Relaxed point defects in ZrNi4In (F-43m)

Each is one defect in a periodic cell, named by the atoms that it adds and removes. Nearby atoms may have rearranged, and its site needn't be the most stable one. Unless it was free, the lattice is the bulk crystal's, which may come from another functional.

One interstitial C atom (CIn8Ni32Zr8, net moment 3.1 μB), relaxed in r2SCAN with the lattice free:
49
Lattice="0.0001 -6.8613 -6.8598 -0.0688 -6.9289 6.9274 -6.8634 -0.0006 -6.8591" pbc="T T T"
Ni -6.047 -7.771 -11.107
Zr -3.469 -6.903 -10.21
Ni -5.983 -6.039 -9.442
In -5.184 -8.621 -8.495
Ni -6.084 -11.204 -7.67
Ni -2.587 -7.732 -7.709
Ni -4.299 -6.02 -7.709
Ni -5.983 -4.287 -7.69
Zr -0.091 -6.908 -6.821
Zr -3.471 -3.522 -6.824
Ni -6.024 -9.458 -6.004
Ni -4.307 -7.74 -5.99
Ni -2.587 -6.02 -5.997
Ni -6.047 -2.62 -5.958
In -5.194 -12.106 -5.105
In -1.802 -8.622 -5.107
In -5.185 -5.235 -5.107
Ni -4.29 -9.457 -4.273
Ni -6.023 -7.725 -4.272
Ni -0.852 -6.04 -4.312
Ni -2.604 -4.287 -4.311
Ni -2.624 -11.206 -4.218
Ni -4.336 -2.623 -4.246
Zr -6.767 -10.199 -3.531
Zr -3.39 -6.825 -3.285
Ni -2.604 -2.556 -2.582
Ni -4.355 -11.206 -2.525
Ni -2.622 -9.514 -2.526
Ni -0.891 -7.765 -2.538
Ni -6.085 -6.057 -2.527
Ni -4.328 -4.333 -2.535
In -1.43 -4.867 -2
In -1.77 -12.064 -1.666
In -5.195 -8.627 -1.624
Ni -0.91 -9.513 -0.809
Ni -2.66 -7.925 -0.777
Ni -4.508 -6.098 -0.772
C -2.694 -6.108 -0.772
Ni -0.853 -2.556 -0.829
Zr -0.137 -6.829 -0.04
Zr -3.392 -3.579 -0.042
Ni -0.911 -11.206 0.92
Ni -0.891 -4.329 0.895
Ni -4.411 -7.848 0.979
Ni -2.658 -6.091 1.047
In -1.811 -8.625 1.754
Ni -0.912 -6.061 2.641
Zr -0.039 -3.475 3.467
Ni -0.911 -7.79 4.335
